Relaxed surfaces of Al23B50 (P-1)

Miller indices refer to the conventional cell with roughly a = 6.1 Å, b = 10.2 Å, c = 10.2 Å, alpha = 95.8°, beta = 96.8°, gamma = 95.7°. A slab's termination, or an adsorbate's site, needn't be the most stable one. Unless it was free, the lattice is the bulk crystal's, which may come from another functional.

A (01-1) slab (46 Al and 100 B atoms), relaxed in r2SCAN with the first 66 atoms held:
146
Lattice="6.1005 0 0 2.1826 13.5213 0 0 0 29.0478" pbc="T T F"
B 3.289 4.086 11.177
B 4.019 8.593 11.186
Al 5.612 1.093 11.345
B 3.286 7.059 11.487
B 4.014 11.562 11.492
Al 5.638 4.029 11.703
B 1.825 1.015 11.778
B 3.286 10.031 11.781
Al 5.595 7.011 11.972
B 1.823 3.989 12.094
B 3.281 13.004 12.095
Al 5.622 9.975 12.317
B 1.097 2.455 12.398
B 1.813 6.968 12.373
Al 5.587 12.951 12.567
B 1.091 5.434 12.699
B 1.819 9.938 12.702
Al 3.347 2.463 12.902
B 7.189 8.402 13.003
B 7.915 12.918 12.994
Al 3.34 5.333 13.206
B 5.733 2.364 13.309
B 7.188 11.38 13.306
Al 3.335 8.396 13.522
B 4.993 0.827 13.6
B 5.73 5.34 13.608
Al 3.344 11.275 13.808
B 5.011 3.805 13.917
B 5.726 8.309 13.91
Al 1.213 0.872 14.079
B 4.978 6.779 14.197
B 5.72 11.286 14.215
B 3.547 0.732 14.524
B 5.003 9.749 14.524
Al 1.214 6.731 14.672
B 3.526 3.713 14.819
B 4.981 12.73 14.819
B 2.808 2.176 15.128
B 3.55 6.683 15.146
Al 7.315 12.59 15.264
B 2.802 5.153 15.433
B 3.517 9.657 15.426
Al 5.184 2.187 15.535
B 2.798 8.122 15.735
B 3.535 12.635 15.743
Al 5.194 5.066 15.821
B 1.341 2.082 16.037
B 2.795 11.098 16.034
Al 5.188 8.129 16.137
B 0.613 0.544 16.349
B 1.339 5.06 16.34
Al 5.181 10.999 16.441
B 0.608 3.524 16.641
B 1.336 8.028 16.644
Al 2.941 0.511 16.776
B 7.431 11.007 16.945
Al 2.906 3.487 17.026
B 6.715 6.494 16.97
B 5.247 0.458 17.248
B 6.705 9.473 17.249
Al 2.933 6.451 17.371
B 5.242 3.431 17.562
Al 2.891 9.433 17.64
B 6.703 12.447 17.565
B 4.514 1.9 17.851
B 5.242 6.403 17.856
B 4.65 7.519 7.147
Al 2.354 13.466 7.125
B 3.927 6.079 7.377
B 4.624 10.499 7.397
B 3.869 9.005 7.547
Al 6.19 11.974 7.651
Al 6.11 6.043 7.788
Al 6.137 8.98 7.847
B 4.585 13.45 7.765
B 3.866 11.937 7.885
B 2.354 2.886 7.973
B 1.631 1.394 8.137
B 2.342 5.883 8.107
Al 4.026 4.149 8.288
B 1.618 4.356 8.404
B 2.318 8.886 8.418
Al 3.896 1.35 8.458
B 2.247 11.847 8.704
B 1.632 7.345 8.752
B 6.165 1.301 9.004
B 7.663 10.313 9.043
Al 3.879 7.317 9.204
B 6.195 4.273 9.334
Al 3.874 10.273 9.447
B 7.694 13.285 9.428
B 5.45 2.756 9.627
B 6.278 7.239 9.757
Al 3.889 13.22 9.832
B 5.529 5.714 10.048
B 6.225 10.217 10.02
Al 1.665 2.717 10.063
B 5.514 8.678 10.32
B 6.22 13.19 10.32
Al 1.759 5.633 10.37
B 4.033 2.646 10.618
B 5.492 11.654 10.618
Al 1.711 8.661 10.687
B 3.311 1.111 10.914
B 4.04 5.616 10.9
Al 7.772 11.604 10.984
Al 2.922 12.381 18.05
B 4.498 4.873 18.14
B 5.22 9.378 18.132
Al 0.732 1.852 18.355
B 4.49 7.852 18.432
B 5.214 12.356 18.41
B 3.036 1.807 18.723
Al 6.766 4.855 18.674
B 4.483 10.821 18.704
Al 6.765 7.776 18.94
B 2.3 0.272 19.013
B 3.027 4.775 19.007
B 2.276 3.251 19.268
B 3.033 7.75 19.346
Al 6.874 10.788 19.25
Al 4.689 0.221 19.581
B 2.32 6.222 19.653
B 3.036 10.729 19.651
Al 4.676 3.242 19.859
B 0.846 0.176 19.954
B 2.311 9.214 19.975
B 0.835 3.15 20.263
B 2.316 12.166 20.291
B 6.229 1.612 20.6
B 6.922 6.122 20.592
Al 4.583 9.171 20.587
B 6.232 4.591 20.933
B 6.859 9.144 20.868
Al 4.567 12.122 20.949
B 6.173 7.598 21.089
B 6.847 12.077 21.141
Al 2.39 1.522 21.304
Al 2.446 4.449 21.257
B 6.06 10.588 21.286
B 4.682 1.516 21.44
B 3.898 0.01 21.594
Al 2.2 7.639 21.608
B 4.693 4.403 21.763
Al 4.497 6.51 21.753
B 3.889 2.974 21.913

A (130) slab (92 Al and 200 B atoms), relaxed in r2SCAN with the first 116 atoms held:
292
Lattice="10.1977 0 0 -1.1651 21.7557 0 0 0 25.7323" pbc="T T F"
B 4.083 4.293 10.676
B 0.297 11.542 10.674
B 0.733 13.204 10.797
Al 3.941 16.815 10.793
B 7.144 20.46 10.786
B 8.746 0.368 10.899
Al 1.719 3.996 10.949
B 4.967 7.611 10.891
B 5.399 9.292 11.018
Al 8.597 12.915 11.002
B 1.613 16.543 11.02
Al 6.436 0.092 11.114
B 9.628 3.702 11.118
B 2.064 18.199 11.114
B -0.132 5.365 11.229
B 6.278 12.616 11.234
Al 3.131 9.052 11.277
B 6.726 14.288 11.34
Al -0.293 17.993 11.312
B 2.942 21.536 11.338
B 4.526 1.441 11.458
Al 7.732 5.068 11.46
B 0.74 8.694 11.462
Al 2.136 1.083 11.643
B 1.16 10.356 11.582
Al 4.394 13.898 11.608
B 7.574 17.604 11.58
B 5.398 4.77 11.691
B 8.021 19.276 11.686
B 5.837 6.434 11.802
Al 9.028 10.044 11.806
B 2.038 13.693 11.806
B 10.066 0.843 11.902
B 2.489 15.349 11.9
Al 5.703 18.976 11.918
B 0.3 2.525 12.029
Al 3.547 6.14 11.971
B 6.718 9.768 12.021
B 7.155 11.431 12.134
Al 0.161 15.076 12.127
B 3.369 18.688 12.123
B 1.183 5.843 12.244
B 3.805 20.349 12.246
Al 8.231 2.297 12.275
B 1.625 7.515 12.351
B 8.029 14.765 12.357
Al 1.402 20.066 12.415
B 5.833 1.921 12.478
B 8.457 16.428 12.472
B 6.255 3.585 12.608
Al 9.489 7.119 12.614
B 2.484 10.838 12.585
B 2.924 12.504 12.697
Al 6.086 16.119 12.75
B -0.864 19.755 12.701
Al 3.926 3.299 12.791
B 7.134 6.925 12.831
B -0.426 21.423 12.814
B 7.604 8.575 12.902
Al 0.615 12.202 12.941
B 3.802 15.833 12.918
B 1.616 2.996 13.035
B 4.239 17.502 13.031
Al 7.487 21.137 12.982
B 2.057 4.663 13.148
Al 5.249 8.382 13.118
B 8.483 11.916 13.124
B 8.905 13.579 13.255
Al 1.973 17.19 13.318
B 5.116 20.829 13.261
B 6.71 0.735 13.375
B 2.916 7.986 13.381
B 3.357 9.657 13.488
Al 6.507 13.204 13.458
B -0.429 16.907 13.486
Al 4.38 0.424 13.605
B 7.583 4.069 13.598
B 0.007 18.568 13.61
B 8.02 5.733 13.711
B 4.241 12.975 13.703
B 2.052 0.152 13.832
Al 0.993 9.36 13.761
B 4.672 14.657 13.83
Al 7.871 18.28 13.814
B 2.503 1.808 13.927
Al 5.71 5.457 13.926
B 8.902 9.066 13.931
B 9.34 10.73 14.041
B 5.552 17.98 14.046
Al 0.146 1.602 14.124
Al 2.405 14.417 14.089
B 3.381 5.145 14.15
B 5.999 19.653 14.152
B 3.8 6.806 14.27
Al 7.006 10.433 14.272
B 0.014 14.059 14.275
B 8.013 1.213 14.392
B 0.434 15.721 14.395
Al 3.668 19.263 14.42
B 8.46 2.885 14.498
Al 1.41 6.448 14.456
B 4.672 10.135 14.503
B 5.111 11.799 14.614
Al 8.302 15.409 14.618
B 1.312 19.058 14.618
Al 6.142 2.585 14.731
B 9.34 6.208 14.715
B 1.763 20.713 14.713
B 9.771 7.89 14.841
Al 2.821 11.505 14.783
B 5.992 15.132 14.833
B 3.808 2.297 14.935
B 6.429 16.796 14.946
Al -0.566 20.441 14.94
B 4.244 3.958 15.059
B 0.457 11.208 15.056
B 4.147 0.208 7.123
Al 7.267 5.493 7.121
B 4.199 1.761 7.206
Al 9.752 4.825 7.26
Al 2.02 1.575 7.455
B 5.148 5.184 7.5
B 0.192 2.831 7.644
B 5.557 6.751 7.613
B 9.886 1.244 7.651
Al 3.413 6.451 7.822
B 6.448 10.18 7.832
B 3.564 20.588 7.769
Al 8.103 2.491 7.934
B 1.088 6.198 7.864
B 6.883 11.713 7.921
B 3.082 19.007 7.887
B 5.707 2.267 7.999
B 6.122 3.899 8.134
B 1.399 7.798 8.072
Al 4.635 11.454 8.13
B 7.795 15.206 8.136
Al 3.794 3.693 8.174
B 8.19 16.764 8.243
Al 1.305 20.27 8.199
Al 9.394 7.513 8.267
B 2.303 11.224 8.314
B -0.493 21.751 8.319
B 7.026 7.294 8.37
B 2.72 12.806 8.42
Al 6.003 16.485 8.449
Al 5.072 8.625 8.513
B 7.457 8.915 8.465
B -0.97 20.17 8.502
Al 0.507 12.531 8.607
B 3.642 16.218 8.644
B 4.09 17.831 8.627
Al 7.393 21.455 8.593
B 1.509 3.36 8.658
B 8.336 12.287 8.701
Al 6.401 13.668 8.707
Al 1.775 17.527 8.707
B 1.916 4.982 8.779
Al 0.816 9.743 8.761
B 8.764 13.907 8.81
B 4.994 21.169 8.803
B 6.546 1.067 8.943
B 2.737 8.35 9.033
B 3.192 9.969 9.105
Al 2.135 14.774 9.052
B -0.557 17.275 9.064
Al 7.757 18.718 9.104
Al 4.293 0.783 9.24
B 7.484 4.398 9.153
B -0.145 18.901 9.234
B 7.92 6.049 9.269
B 4.101 13.346 9.315
B 4.513 14.979 9.448
B 1.925 0.485 9.468
B 8.78 9.411 9.497
B 2.33 2.148 9.602
B 9.202 11.053 9.605
B 5.431 18.323 9.658
B 5.853 19.977 9.734
Al 0.021 1.888 9.819
B 3.18 5.487 9.847
B -0.095 14.408 9.831
B 0.347 16.06 9.933
Al 3.58 19.69 9.94
B 7.819 1.572 10.049
B 3.608 7.157 9.955
Al 6.852 10.763 9.952
B 8.32 3.219 10.099
Al 1.279 6.788 10.133
Al 5.959 3.049 10.239
B 4.48 10.488 10.19
Al 8.245 15.771 10.226
B 9.199 6.543 10.33
B 4.926 12.14 10.292
B 1.175 19.392 10.264
B 1.613 21.057 10.35
B 9.605 8.213 10.483
Al 2.668 11.832 10.528
B 5.807 15.465 10.523
B 3.649 2.632 10.587
Al 7.229 7.841 10.581
B 6.232 17.132 10.641
Al 7.507 7.656 15.144
Al 1.872 3.674 15.199
B 0.892 12.87 15.162
B 7.308 20.127 15.157
B 8.9 0.037 15.256
B 5.13 7.288 15.251
B 9.813 3.363 15.438
B 5.537 8.955 15.401
B 1.77 16.209 15.407
B 0.064 5.011 15.538
Al 8.777 12.459 15.496
B 2.197 17.865 15.519
Al 3.257 8.717 15.605
B 6.414 12.289 15.63
Al 5.325 21.483 15.578
B 6.907 13.935 15.68
Al -0.106 17.556 15.724
Al 7.886 4.73 15.778
B 0.934 8.35 15.779
B 3.016 21.198 15.801
B 4.629 1.098 15.895
B 1.357 10.019 15.89
Al 4.535 13.661 15.909
B 7.778 17.27 15.898
B 8.18 18.935 16.014
B 5.537 4.446 16.128
B 2.235 13.355 16.118
B 5.953 6.09 16.236
B 2.676 15.016 16.24
Al 5.755 18.531 16.24
B 0.01 0.519 16.302
B 0.432 2.153 16.417
B 6.815 9.454 16.462
Al 0.259 14.727 16.51
B 3.531 18.327 16.498
Al 2.392 0.725 16.636
B 1.349 5.535 16.63
B 7.252 11.1 16.575
B 1.806 7.151 16.704
B 3.878 20.006 16.732
B 8.157 14.448 16.807
B 5.98 1.582 16.925
B 8.576 16.089 16.916
B 6.414 3.219 17.019
Al 3.722 5.763 16.965
B 2.615 10.533 16.968
Al 8.345 1.803 17.09
Al 4.037 2.966 17.122
B 3.03 12.158 17.093
B -0.686 19.432 17.053
Al 1.592 19.741 17.129
B -0.273 21.039 17.089
Al 9.662 6.878 17.202
B 1.821 2.693 17.305
B 7.282 6.59 17.257
B 3.969 15.492 17.296
B 2.238 4.273 17.414
B 7.715 8.207 17.351
Al 5.344 7.986 17.468
Al 6.282 15.745 17.476
B 4.358 17.131 17.468
Al 7.569 20.804 17.501
B 6.921 0.343 17.645
Al -0.098 4.04 17.597
B 8.601 11.627 17.605
Al 0.755 11.851 17.635
B 3.144 7.707 17.666
B 5.281 20.516 17.708
B 7.867 3.786 17.81
Al 6.627 12.959 17.809
B 9.019 13.248 17.751
Al 2.06 16.941 17.788
B 0.192 18.22 17.83
B 8.287 5.322 17.892
Al 1.133 9.055 17.903
B 3.438 9.307 17.886
B -0.264 16.63 17.94
B 9.18 8.766 18.106
B 4.334 12.679 18.107
B 4.844 14.245 18.104
Al 8.018 17.971 18.097
B 9.58 10.326 18.229
Al 2.497 14.038 18.282
B 5.821 17.656 18.298
B 6.281 19.243 18.34
Al 4.953 10.676 18.512
B 0.285 13.795 18.518
Al 7.453 10.014 18.596
B 0.713 15.342 18.587
Al 4.004 18.95 18.753

A (12-2) slab (92 Al and 200 B atoms), relaxed in r2SCAN with the first 146 atoms held:
292
Lattice="13.6963 0 0 4.8941 14.1169 0 0 0 25.3126" pbc="T T F"
Al 9.789 4.529 10.19
Al 12.727 5.11 10.24
Al 15.657 5.671 10.187
Al 4.893 6.234 10.248
Al 10.711 7.424 10.247
Al 13.734 8.01 10.245
Al 16.577 8.543 10.245
Al 2.953 0.553 10.321
Al 5.883 1.114 10.268
Al 8.82 1.695 10.318
Al 11.723 2.26 10.253
Al 1.002 2.831 10.254
Al 3.911 3.392 10.254
Al 6.887 3.963 10.255
Al 7.878 6.87 10.255
Al 5.968 9.065 10.254
Al 11.752 10.17 10.254
Al 17.536 11.275 10.254
Al 6.927 11.797 10.264
Al 9.77 12.33 10.263
Al 12.793 12.916 10.261
Al 15.626 13.471 10.253
Al 4.915 14.106 10.26
B 5.556 2.837 11.837
B 11.431 3.967 11.85
B 11.105 13.556 11.84
B 4.581 0.01 11.863
B 9.142 0.017 11.876
B 7.511 0.575 11.864
B 12.084 0.572 11.853
B 1.316 1.139 11.864
B 10.449 1.138 11.867
B 4.256 1.703 11.864
B 13.379 1.706 11.855
B 2.624 2.267 11.865
B 7.186 2.268 11.861
B 10.126 2.835 11.865
B 8.495 3.396 11.861
B 13.06 3.398 11.863
B 2.298 3.97 11.854
B 5.231 4.528 11.86
B 14.366 4.526 11.865
B 3.601 5.094 11.863
B 8.166 5.096 11.855
B 6.538 5.655 11.869
B 11.1 5.653 11.866
B 9.472 6.212 11.881
B 14.037 6.215 11.872
B 3.272 6.782 11.87
B 12.406 6.781 11.875
B 6.206 7.341 11.885
B 15.34 7.338 11.881
B 4.577 7.911 11.872
B 9.143 7.913 11.874
B 7.512 8.474 11.87
B 12.082 8.471 11.899
B 10.452 9.041 11.874
B 15.014 9.042 11.87
B 4.259 9.603 11.88
B 13.382 9.606 11.872
B 7.188 10.171 11.868
B 16.322 10.17 11.871
B 5.553 10.737 11.883
B 10.127 10.734 11.872
B 8.496 11.292 11.859
B 13.057 11.299 11.872
B 11.427 11.87 11.895
B 15.995 11.867 11.872
B 5.23 12.424 11.859
B 14.363 12.424 11.859
B 8.168 13.001 11.876
B 17.302 13.001 11.876
B 6.537 13.559 11.863
Al 8.817 9.614 13.417
Al 14.685 10.756 13.414
Al 0.102 0.034 13.481
Al 5.886 1.138 13.481
Al 11.67 2.243 13.481
Al 1.061 2.766 13.491
Al 3.904 3.298 13.49
Al 6.927 3.884 13.488
Al 9.759 4.439 13.48
Al 12.745 5.075 13.487
Al 1.981 5.638 13.548
Al 4.911 6.199 13.495
Al 7.848 6.78 13.545
Al 10.751 7.345 13.48
Al 13.726 7.916 13.481
Al 2.939 8.477 13.481
Al 5.915 9.048 13.482
Al 11.755 10.195 13.467
Al 17.617 11.319 13.475
Al 6.906 11.955 13.482
Al 9.739 12.509 13.474
Al 12.761 13.096 13.472
Al 15.605 13.628 13.472
B 4.586 0.009 15.101
B 9.148 0.01 15.097
B 7.516 0.574 15.099
B 12.089 0.571 15.107
B 1.322 1.139 15.095
B 10.456 1.138 15.098
B 4.26 1.702 15.099
B 13.383 1.705 15.11
B 2.63 2.26 15.086
B 7.191 2.267 15.099
B 5.561 2.838 15.122
B 10.129 2.835 15.099
B 8.497 3.392 15.086
B 13.06 3.392 15.086
B 2.302 3.969 15.103
B 11.436 3.969 15.103
B 5.238 4.524 15.067
B 14.367 4.527 15.09
B 3.609 5.095 15.09
B 8.17 5.102 15.103
B 6.539 5.66 15.091
B 11.112 5.657 15.08
B 9.477 6.223 15.094
B 14.04 6.224 15.091
B 3.284 6.788 15.09
B 12.406 6.791 15.082
B 6.213 7.353 15.088
B 15.348 7.352 15.092
B 4.584 7.923 15.064
B 9.153 7.92 15.092
B 7.523 8.481 15.088
B 12.088 8.483 15.09
B 10.459 9.053 15.077
B 15.022 9.055 15.081
B 4.259 9.613 15.087
B 13.394 9.611 15.092
B 7.194 10.181 15.082
B 16.325 10.179 15.09
B 5.566 10.741 15.096
B 10.128 10.738 15.093
B 8.5 11.297 15.108
B 13.065 11.3 15.099
B 11.434 11.866 15.102
B 15.996 11.868 15.097
B 5.234 12.426 15.112
B 14.368 12.423 15.108
B 8.17 12.998 15.101
B 17.302 12.996 15.099
B 6.54 13.559 15.097
B 11.11 13.556 15.126
Al 2.944 0.561 6.917
Al 5.874 1.113 6.911
Al 3.906 3.372 6.949
Al 5.9 9.06 6.932
Al 11.742 10.185 6.944
Al 17.607 11.312 6.923
Al 6.878 11.857 6.921
Al 9.781 12.437 6.924
Al 12.752 12.991 6.919
Al 15.664 13.545 6.92
Al 4.925 14.109 6.889
Al 8.812 1.699 6.976
Al 11.741 2.234 6.973
Al 0.991 2.813 6.966
Al 6.859 3.94 6.971
Al 12.735 5.081 7.004
Al 4.907 6.212 6.974
Al 7.863 6.802 6.98
Al 10.762 7.343 6.989
Al 13.727 7.928 6.987
Al 2.938 8.472 6.977
Al 8.818 9.612 7.061
Al 14.689 10.737 7.053
B 9.138 0.002 8.639
B 10.115 2.815 8.611
B 8.484 3.384 8.609
B 2.299 3.947 8.606
B 11.429 3.947 8.612
B 14.36 4.513 8.613
B 3.603 5.08 8.605
B 8.164 5.087 8.596
B 11.103 5.655 8.605
B 9.468 6.216 8.593
B 14.031 6.219 8.605
B 3.28 6.783 8.603
B 6.207 7.345 8.644
B 15.342 7.349 8.593
B 12.079 8.475 8.62
B 4.261 9.604 8.636
B 16.317 10.172 8.648
B 5.554 10.741 8.633
B 8.493 11.301 8.646
B 13.053 11.302 8.646
B 11.424 11.87 8.61
B 15.997 11.866 8.649
B 5.234 12.426 8.649
B 14.361 12.424 8.645
B 8.168 12.997 8.64
B 17.305 12.992 8.634
B 11.099 13.554 8.65
B 4.581 0.001 8.662
B 7.508 0.563 8.659
B 12.071 0.558 8.659
B 1.316 1.118 8.665
B 10.444 1.115 8.696
B 4.244 1.688 8.662
B 13.379 1.691 8.659
B 2.618 2.241 8.694
B 7.177 2.246 8.699
B 5.554 2.82 8.661
B 13.058 3.377 8.723
B 5.242 4.517 8.689
B 6.529 5.652 8.692
B 12.402 6.794 8.719
B 4.588 7.923 8.686
B 9.143 7.927 8.686
B 7.518 8.483 8.659
B 10.446 9.051 8.654
B 15.009 9.056 8.685
B 13.382 9.616 8.655
B 7.183 10.176 8.653
B 10.125 10.739 8.651
B 6.538 13.547 8.658
Al 2.956 0.572 16.748
Al 8.829 1.699 16.746
Al 0.029 0.007 16.819
Al 5.895 1.13 16.796
Al 11.761 2.263 16.807
Al 1.028 2.89 16.824
Al 3.887 3.437 16.805
Al 6.903 4.016 16.806
Al 9.76 4.571 16.812
Al 12.816 5.102 16.83
Al 4.917 6.219 16.833
Al 10.714 7.335 16.831
Al 13.767 7.861 16.834
Al 2.932 8.417 16.827
Al 5.939 8.997 16.824
Al 8.806 9.542 16.831
Al 11.76 10.174 16.822
Al 14.697 10.736 16.825
Al 3.933 11.309 16.827
Al 6.872 11.872 16.818
Al 9.802 12.433 16.817
Al 12.746 13.001 16.822
Al 15.675 13.562 16.826
B 4.263 1.703 18.247
B 7.202 2.266 18.245
B 5.57 2.837 18.232
B 10.135 2.828 18.248
B 11.438 3.967 18.241
B 5.246 4.507 18.248
B 4.263 9.6 18.242
B 4.585 0.012 18.273
B 9.153 0.014 18.268
B 7.528 0.578 18.271
B 12.092 0.576 18.285
B 1.335 1.14 18.25
B 10.454 1.143 18.27
B 13.397 1.707 18.263
B 2.639 2.263 18.264
B 8.505 3.391 18.262
B 13.07 3.39 18.27
B 2.312 3.965 18.309
B 14.393 4.538 18.309
B 3.603 5.098 18.275
B 8.176 5.086 18.311
B 11.12 5.641 18.256
B 6.561 5.671 18.273
B 9.457 6.226 18.306
B 14.07 6.206 18.314
B 3.276 6.761 18.282
B 12.408 6.79 18.256
B 6.23 7.332 18.283
B 15.354 7.346 18.322
B 4.588 7.922 18.256
B 9.14 7.897 18.315
B 7.523 8.469 18.315
B 12.089 8.467 18.252
B 10.456 9.043 18.275
B 15.023 9.04 18.283
B 13.388 9.606 18.263
B 7.197 10.171 18.275
B 16.329 10.17 18.265
B 5.567 10.736 18.265
B 10.128 10.733 18.263
B 8.502 11.298 18.262
B 13.07 11.3 18.28
B 11.435 11.869 18.288
B 16.001 11.865 18.287
B 5.244 12.43 18.286
B 14.371 12.431 18.28
B 8.175 12.999 18.269
B 17.31 12.998 18.297
B 6.556 13.566 18.273
B 11.112 13.56 18.289

A (101) slab (69 Al and 150 B atoms), relaxed in r2SCAN:
219
Lattice="10.2108 0 0 -0.4332 12.4833 0 0 0 28.7721" pbc="T T F"
Al 7.708 2.77 7.068
B 7.354 0.645 7.202
Al 1.423 6.131 7.234
B 5.655 12.206 7.33
Al 9.71 0.375 7.431
B 9.789 3.058 7.383
Al 5.507 9.49 7.359
Al 5.053 1.707 7.48
B 0.754 4.12 7.49
Al 9.039 5.207 7.634
B 3.494 6.49 7.566
B 4.729 7.508 7.621
Al 2.824 8.526 7.818
B 7.637 9.658 7.773
B 8.877 10.661 7.789
B 1.756 0.337 7.902
B 3.027 1.328 7.968
Al 0.981 10.571 8.036
B 5.871 3.583 8.055
B 7.075 4.676 8.123
B 9.831 7.055 8.266
B 0.803 8.181 8.305
B 4.709 11.491 8.444
B 3.451 10.397 8.476
B 7.873 1.233 8.766
B 9.172 2.316 8.819
Al 1.252 2.377 8.758
Al 5.172 5.648 8.785
B 1.589 4.597 8.911
Al 7.097 11.481 8.864
B 2.885 5.676 8.97
B 5.531 7.917 9.086
B 6.851 8.999 9.126
Al 9.161 8.95 9.301
B 9.44 11.287 9.308
B 3.596 2.102 9.388
B 4.926 3.194 9.449
B 0.512 12.375 9.372
B 7.581 5.464 9.573
B 8.909 6.561 9.638
Al 2.804 12.247 9.586
B 1.308 8.84 9.818
Al 7.273 3.131 9.933
B 2.618 9.945 9.898
Al 1.025 6.503 10.055
B 5.252 12.153 10.055
B 7.004 0.778 10.165
Al 4.902 9.793 10.23
B 9.664 3.01 10.301
B 0.737 4.147 10.356
Al 9.378 0.664 10.518
Al 3.113 4.045 10.522
B 3.353 6.396 10.469
B 4.657 7.505 10.529
B 7.283 9.738 10.648
Al 7.006 7.342 10.71
B 8.584 10.835 10.723
B 1.458 0.602 10.845
B 2.757 1.713 10.876
B 5.402 3.921 10.97
B 6.722 5.04 11.036
Al 5.154 1.639 11.215
B 9.354 7.274 11.174
B 0.45 8.394 11.25
Al 9.003 4.904 11.418
B 3.074 10.639 11.419
B 4.405 11.728 11.481
Al 2.736 8.345 11.561
B 7.465 1.486 11.662
B 8.782 2.599 11.729
B 1.212 4.844 11.855
B 2.513 5.956 11.914
Al 6.724 11.659 11.852
Al 0.898 2.523 12.012
B 5.131 8.192 12.033
B 6.429 9.316 12.081
Al 4.878 5.817 12.171
B 9.056 11.555 12.216
B 0.592 0.184 12.282
Al 8.847 9.248 12.335
B 3.226 2.427 12.372
B 4.542 3.527 12.426
Al 2.885 0.035 12.543
B 7.173 5.766 12.55
B 8.462 6.906 12.601
B 0.896 9.119 12.757
B 2.208 10.232 12.853
B 4.843 12.463 12.989
B 6.576 1.109 13.079
Al 0.588 6.795 13.102
B 9.216 3.35 13.219
Al 4.517 10.135 13.223
B 0.333 4.441 13.288
Al 8.866 1.066 13.434
B 2.949 6.691 13.404
B 4.243 7.813 13.46
Al 2.656 4.377 13.611
B 6.877 10.05 13.577
B 8.173 11.17 13.644
B 1.031 0.938 13.77
B 2.354 2.034 13.814
Al 6.597 7.702 13.763
B 4.977 4.274 13.922
Al 0.321 11.046 13.893
B 6.289 5.388 13.985
Al 4.757 1.989 14.142
B 8.911 7.618 14.119
B 0.018 8.725 14.202
Al 8.62 5.294 14.386
B 2.65 10.971 14.362
B 3.947 12.101 14.41
B 7.011 1.863 14.57
Al 2.272 8.599 14.63
B 8.329 2.97 14.653
B 0.74 5.201 14.787
B 2.052 6.314 14.85
Al 6.275 12.026 14.879
Al 0.433 2.886 15.009
B 4.676 8.554 14.958
B 5.999 9.651 15.002
B 8.634 11.901 15.128
B 0.152 0.539 15.196
Al 4.373 6.211 15.161
B 2.786 2.775 15.312
Al 8.375 9.522 15.338
B 4.08 3.897 15.368
Al 2.512 0.453 15.549
B 6.697 6.147 15.485
B 8.024 7.238 15.554
Al 6.441 3.793 15.67
B 0.453 9.479 15.693
B 1.753 10.609 15.783
B 4.821 0.357 15.919
B 6.134 1.469 16.015
B 8.779 3.682 16.171
B -0.144 4.823 16.222
Al 4.144 10.553 16.229
B 2.487 7.062 16.346
Al 8.393 1.34 16.437
B 3.803 8.161 16.4
B 6.438 10.404 16.49
Al 2.151 4.771 16.601
B 7.751 11.517 16.556
B 0.6 1.273 16.691
B 1.898 2.396 16.739
Al 6.132 8.066 16.76
B 4.516 4.632 16.858
B 5.817 5.744 16.917
Al -0.128 11.412 16.92
B 8.458 7.989 17.043
B 9.776 9.102 17.11
Al 4.293 2.243 17.211
B 2.191 11.344 17.291
Al 8.237 5.684 17.355
B 3.522 12.433 17.353
B 6.58 2.194 17.522
B 7.886 3.314 17.598
Al 1.875 8.95 17.557
B 0.307 5.549 17.737
B 1.627 6.667 17.802
B 4.273 8.875 17.897
B 5.571 9.986 17.927
B 8.223 12.236 18.049
B 9.957 0.85 18.124
Al 0.023 3.247 18.062
B 2.373 3.083 18.243
B 3.676 4.192 18.303
Al 3.916 6.543 18.25
Al 7.862 9.924 18.254
B 6.293 6.442 18.416
Al 2.127 0.795 18.542
B 7.576 7.578 18.472
B 0.026 9.81 18.607
Al 6.004 4.086 18.717
B 1.344 10.919 18.717
Al -0.243 7.457 18.839
B 4.411 0.643 18.874
B 5.721 1.748 18.955
B 8.331 4.027 19.134
B 9.659 5.124 19.199
Al 3.792 10.825 19.186
B 2.103 7.395 19.323
B 3.433 8.487 19.384
B 6.085 10.697 19.4
Al 8.079 1.638 19.471
B 7.367 11.785 19.464
B 0.178 1.589 19.646
B 1.498 2.672 19.686
B 4.145 4.913 19.802
B 5.44 5.992 19.861
Al 9.71 11.59 19.908
Al 1.857 4.94 19.987
Al 5.777 8.211 20.014
B 8.068 8.272 19.954
B 9.367 9.355 20.006
B 3.579 0.192 20.296
B 1.887 11.581 20.328
B 6.227 2.407 20.467
B 7.41 3.533 20.506
B -0.046 5.912 20.649
Al 6.048 0.017 20.736
B 1.158 7.005 20.717
B 4.002 9.26 20.805
B 5.273 10.251 20.87
B 9.604 0.93 20.999
Al 4.206 2.062 20.954
B 7.93 12.41 20.983
Al 8.202 5.382 21.138
B 2.301 3.08 21.151
B 3.535 4.098 21.206
B 6.275 6.469 21.282
Al 1.976 8.881 21.292
Al 7.53 10.214 21.341
Al 1.522 1.098 21.413
B 7.451 7.53 21.389
B 0.941 10.866 21.442
Al 5.606 4.457 21.539
B -0.325 9.943 21.57
Al 9.532 7.819 21.705
